Relaxed point defects in Ta3Ru8Sn5 (Cmmm)

Each is one defect in a periodic cell, named by the atoms that it adds and removes. Nearby atoms may have rearranged, and its site needn't be the most stable one. Unless it was free, the lattice is the bulk crystal's, which may come from another functional.

One Ru vacancy (Ru31Sn20Ta12), relaxed in r2SCAN:
63
Lattice="-6.18 -6.7528 6.1665 -6.18 -6.7528 -6.1665 0 -13.5055 24.6662" pbc="T T T"
Ru -4.631 -5.102 -1.52
Sn -6.16 -9.96 -0.021
Ta -3.084 -3.393 0
Ru -7.665 -11.612 1.505
Ru -4.61 -8.36 1.543
Ru -4.611 -5.137 1.571
Ta -6.185 -10.051 3.089
Sn -6.177 -6.754 3.119
Ru -10.793 -15.078 4.591
Ru -7.695 -11.717 4.606
Ru -4.608 -8.446 4.646
Ru -4.616 -5.077 4.656
Ru -1.501 -4.902 4.652
Sn -9.2 -13.48 6.16
Sn -6.18 -10.098 6.171
Sn -3.065 -6.657 6.239
Ru -7.683 -11.762 7.722
Ru -4.667 -11.782 7.724
Ru -4.629 -8.44 7.673
Sn -3.016 -6.713 9.196
Sn -9.183 -13.507 9.319
Sn -6.183 -13.503 9.331
Ta -6.19 -10.063 9.254
Sn -3.093 -10.121 9.251
Ru -10.855 -18.509 10.785
Ru -7.679 -15.371 10.811
Ru -4.674 -11.658 10.818
Ta -9.268 -16.912 12.328
Ta -6.202 -13.504 12.329
Ta -3.068 -10.081 12.322
Ta -0.019 -6.747 12.303
Ru -7.689 -15.338 13.841
Ru -4.666 -11.634 13.844
Ru -1.51 -8.461 13.866
Sn -6.187 -13.48 15.333
Ta -6.19 -16.918 15.441
Sn -3.167 -13.503 15.365
Sn -3.092 -10.123 15.402
Sn -9.344 -20.271 15.476
Ru -4.687 -15.216 16.94
Ru -7.753 -18.583 16.982
Ru -7.664 -15.257 16.965
Sn -9.398 -20.266 18.502
Sn -3.16 -13.498 18.491
Sn -6.115 -17.003 18.57
Ru -10.862 -22.112 20.018
Ru -7.77 -18.593 20.009
Ru -4.684 -15.198 20.031
Ru -1.571 -11.899 20.06
Sn -6.107 -20.147 21.467
Sn -3.187 -16.962 21.495
Sn -9.275 -23.627 21.586
Ta -6.208 -16.933 21.576
Ru -7.74 -21.851 23.103
Ru -7.75 -18.633 23.118
Ru -4.666 -15.377 23.15
Ru -1.56 -15.184 23.15
Ta -9.272 -23.594 24.649
Ta -6.182 -20.253 24.659
Sn -6.186 -17.028 24.69
Ta -0.015 -13.512 24.651
Ru -7.742 -21.885 26.214
Ru -1.569 -15.194 26.183
